Relaxed point defects in Si3As (P-3m1)

Each is one defect in a periodic cell, named by the atoms that it adds and removes. Nearby atoms may have rearranged, and its site needn't be the most stable one. Unless it was free, the lattice is the bulk crystal's, which may come from another functional.

One As vacancy (As17Si54, net moment 0.6 μB), relaxed in r2SCAN+rVV10:
71
Lattice="-11.2891 0 0 5.6445 -9.7766 0 -16.9336 9.7766 14.0299" pbc="T T T"
Si -7.528 -6.517 1.187
Si -3.761 -6.517 1.187
Si 0 -6.52 1.185
Si -9.406 -3.258 1.185
Si -5.645 -3.259 1.181
Si -1.883 -3.258 1.185
Si -11.289 -0.002 1.187
Si -7.526 0 1.181
Si -3.763 0 1.181
Si -5.645 -7.604 1.994
Si -1.882 -7.606 2.003
Si 1.882 -7.606 2.003
Si -7.525 -4.344 2.003
Si -3.764 -4.344 2.003
Si 0 -4.345 1.997
Si -9.406 -1.085 2.003
Si -5.645 -1.086 1.999
Si -1.883 -1.085 2.003
Si -11.289 -4.345 4.337
Si -7.524 -4.345 4.343
Si -3.765 -4.345 4.343
Si -13.171 -1.085 4.343
Si -9.407 -1.085 4.343
Si -5.645 -1.086 4.341
Si -15.051 2.171 4.343
Si -11.289 2.173 4.329
Si -7.527 2.171 4.343
As -9.408 -5.431 5.385
As -5.645 -5.44 5.389
As -1.881 -5.431 5.385
As -11.289 -2.174 5.385
As -7.525 -2.172 5.389
As -3.764 -2.172 5.389
As -13.163 1.091 5.389
As -9.415 1.091 5.389
As -5.645 1.085 5.389
As -16.934 -1.086 8.654
As -13.154 -1.056 8.659
As -9.425 -1.056 8.659
As -18.85 2.172 8.659
As -15.018 2.172 8.659
As -20.714 5.402 8.659
As -16.934 5.431 8.662
As -13.153 5.402 8.659
Si -15.053 -2.172 9.699
Si -11.289 -2.167 9.7
Si -7.526 -2.172 9.699
Si -16.934 1.086 9.699
Si -13.113 1.12 9.701
Si -9.465 1.12 9.701
Si -18.82 4.342 9.7
Si -15.047 4.342 9.7
Si -11.289 4.279 9.701
Si -20.706 1.092 12.036
Si -16.934 1.088 12.037
Si -13.161 1.092 12.036
Si -22.578 4.335 12.036
Si -18.818 4.343 12.042
Si -15.049 4.343 12.042
Si -24.461 7.603 12.037
Si -20.695 7.603 12.037
Si -16.934 7.608 12.042
Si -18.816 0 12.852
Si -15.051 0 12.852
Si -11.289 0 12.867
Si -20.697 3.259 12.867
Si -16.934 3.261 12.858
Si -13.171 3.259 12.867
Si -22.578 6.517 12.852
Si -18.814 6.517 12.858
Si -15.054 6.517 12.858
